Relaxed crystal structures

Zn2WO4 (C2/c), relaxed in r2SCAN+U:
{"group": "C2/c", "cell": {"a": 7.931, "b": 10.896, "c": 4.792, "beta": 115.26}, "sites": [["Zn", "8f", 0.1431, 0.1197, 0.4663], ["W", "4e", 0, 0.6028, 0.25], ["O", "8f", 0.1516, 0.4501, 0.1587], ["O", "8f", 0.1515, 0.2948, 0.6766]]}

SrW4O12 (Im-3m), relaxed in r2SCAN+U:
{"group": "Im-3m", "cell": {"a": 7.691}, "sites": [["Sr", "2a", 0, 0, 0], ["W", "8c", 0.25, 0.25, 0.25], ["O", "24h", 0, 0.2463, 0.2463]]}

LaW4O12 (Im-3m), relaxed in r2SCAN+U:
{"group": "Im-3m", "cell": {"a": 7.715}, "sites": [["La", "2a", 0, 0, 0], ["W", "8c", 0.25, 0.25, 0.25], ["O", "24h", 0, 0.2444, 0.2444]]}

SrW4O12 (Im-3m), relaxed in PBEsol:
{"group": "Im-3m", "cell": {"a": 7.677}, "sites": [["Sr", "2a", 0, 0, 0], ["W", "8c", 0.25, 0.25, 0.25], ["O", "24h", 0, 0.2465, 0.2465]]}

LaW4O12 (Im-3m), relaxed in PBEsol:
{"group": "Im-3m", "cell": {"a": 7.698}, "sites": [["La", "2a", 0, 0, 0], ["W", "8c", 0.25, 0.25, 0.25], ["O", "24h", 0, 0.2444, 0.2444]]}

LaWBO6 (P21), relaxed in r2SCAN+U:
{"group": "P2_1", "cell": {"a": 6.041, "b": 4.09, "c": 9.482, "beta": 99.85}, "sites": [["La", "2a", 0.1424, 0, 0.198], ["W", "2a", 0.2878, 0.939, 0.6447], ["B", "2a", 0.3837, 0.4163, 0.0015], ["O", "2a", 0.0597, 0.0118, 0.7456], ["O", "2a", 0.1757, 0.5169, 0.0043], ["O", "2a", 0.2321, 0.0144, 0.4584], ["O", "2a", 0.2809, 0.5052, 0.6591], ["O", "2a", 0.4271, 0.5178, 0.2692], ["O", "2a", 0.4366, 0.0908, 0.0339]]}

ZnWO4 (P2/c), relaxed in r2SCAN+U:
{"group": "P2/c", "cell": {"a": 4.676, "b": 5.718, "c": 4.921, "beta": 90.62}, "sites": [["Zn", "2e", 0, 0.1785, 0.25], ["W", "2f", 0.5, 0.6826, 0.25], ["O", "4g", 0.2436, 0.124, 0.5969], ["O", "4g", 0.2836, 0.3939, 0.0639]]}

Ti2WO6 (P21/c), relaxed in r2SCAN+U:
{"group": "P2_1/c", "cell": {"a": 18.278, "b": 4.631, "c": 5.534, "beta": 123.38}, "sites": [["W", "4e", 0.0883, 1.0017, -0.0039], ["Ti", "4e", 0.2578, 0.0048, 0.0067], ["Ti", "4e", 0.4186, -0.005, -0.0002], ["O", "4e", 0.0333, 0.1943, 0.1948], ["O", "4e", 0.37, 0.1955, 0.193], ["O", "4e", 0.6942, 0.196, 0.1956], ["O", "4e", 0.1418, 0.6924, 0.2922], ["O", "4e", 0.4681, 0.6949, 0.3049], ["O", "4e", 0.7923, 0.7034, 0.3077]]}
